Relaxed surfaces of BeZnTe2 (R3m)

Miller indices refer to the conventional cell with roughly a = 4.1 Å, c = 20.1 Å. A slab's termination, or an adsorbate's site, needn't be the most stable one. Unless it was free, the lattice is the bulk crystal's, which may come from another functional.

A (11-20) slab (5 Be, 10 Te and 5 Zn atoms), relaxed in r2SCAN:
20
Lattice="7.2136 0 0 2.4045 6.8207 0 0 0 22.5896" pbc="T T F"
Te 7.256 2.436 6.819
Te 4.788 6.123 7.146
Zn 5.101 3.604 7.564
Be 0.242 0.231 7.711
Zn 8.287 3.366 9.067
Te 3.514 2.425 9.192
Be 5.921 6.806 9.217
Te 8.32 6.031 9.256
Te 7.151 2.448 11.295
Zn 4.71 3.414 11.295
Te 4.74 6.057 11.295
Be 9.545 6.802 11.295
Te 8.32 6.031 13.334
Te 3.514 2.425 13.398
Be 5.921 6.806 13.372
Zn 8.287 3.366 13.522
Be 0.242 0.231 14.879
Zn 5.101 3.604 15.026
Te 4.788 6.123 15.443
Te 7.256 2.436 15.77

A (11-20) slab with CO added as an adsorbate (5 Be, 1 C, 1 O, 10 Te and 5 Zn atoms), relaxed in r2SCAN with the first 12 atoms held:
22
Lattice="7.2136 0 0 2.4045 6.8207 0 0 0 22.5896" pbc="T T F"
Te 7.256 2.436 5.569
Te 4.788 6.123 5.896
Zn 5.101 3.604 6.314
Be 0.242 0.231 6.461
Zn 8.287 3.366 7.817
Te 3.514 2.425 7.942
Te 8.32 6.031 8.006
Be 5.921 6.806 7.967
Te 7.151 2.448 10.045
Zn 4.71 3.414 10.045
Te 4.74 6.057 10.045
Be 9.545 6.802 10.045
Te 8.324 6.038 12.062
Be 5.921 6.803 12.112
Te 3.516 2.429 12.159
Zn 8.283 3.375 12.254
Zn 5.103 3.599 13.8
Be 0.096 0.082 13.897
Te 4.827 6.122 14.198
Te 7.281 2.47 14.516
C 8.992 6.259 15.341
O 8.57 5.888 16.32

A (11-20) slab with CO added as an adsorbate (5 Be, 1 C, 1 O, 10 Te and 5 Zn atoms), relaxed in r2SCAN with the first 12 atoms held:
22
Lattice="7.2136 0 0 2.4045 6.8207 0 0 0 22.5896" pbc="T T F"
Te 7.256 2.436 5.569
Te 4.788 6.123 5.896
Zn 5.101 3.604 6.314
Be 0.242 0.231 6.461
Zn 8.287 3.366 7.817
Te 3.514 2.425 7.942
Te 8.32 6.031 8.006
Be 5.921 6.806 7.967
Te 7.151 2.448 10.045
Zn 4.71 3.414 10.045
Te 4.74 6.057 10.045
Be 9.545 6.802 10.045
Te 3.521 2.427 12.142
Te 8.321 6.033 12.09
Be 5.917 6.802 12.117
Zn 8.289 3.366 12.257
Be 0.242 0.24 13.638
Zn 4.893 3.505 14.044
Te 4.784 6.118 14.185
Te 7.242 2.453 14.5
C 3.91 2.926 15.849
O 3.584 2.673 16.896
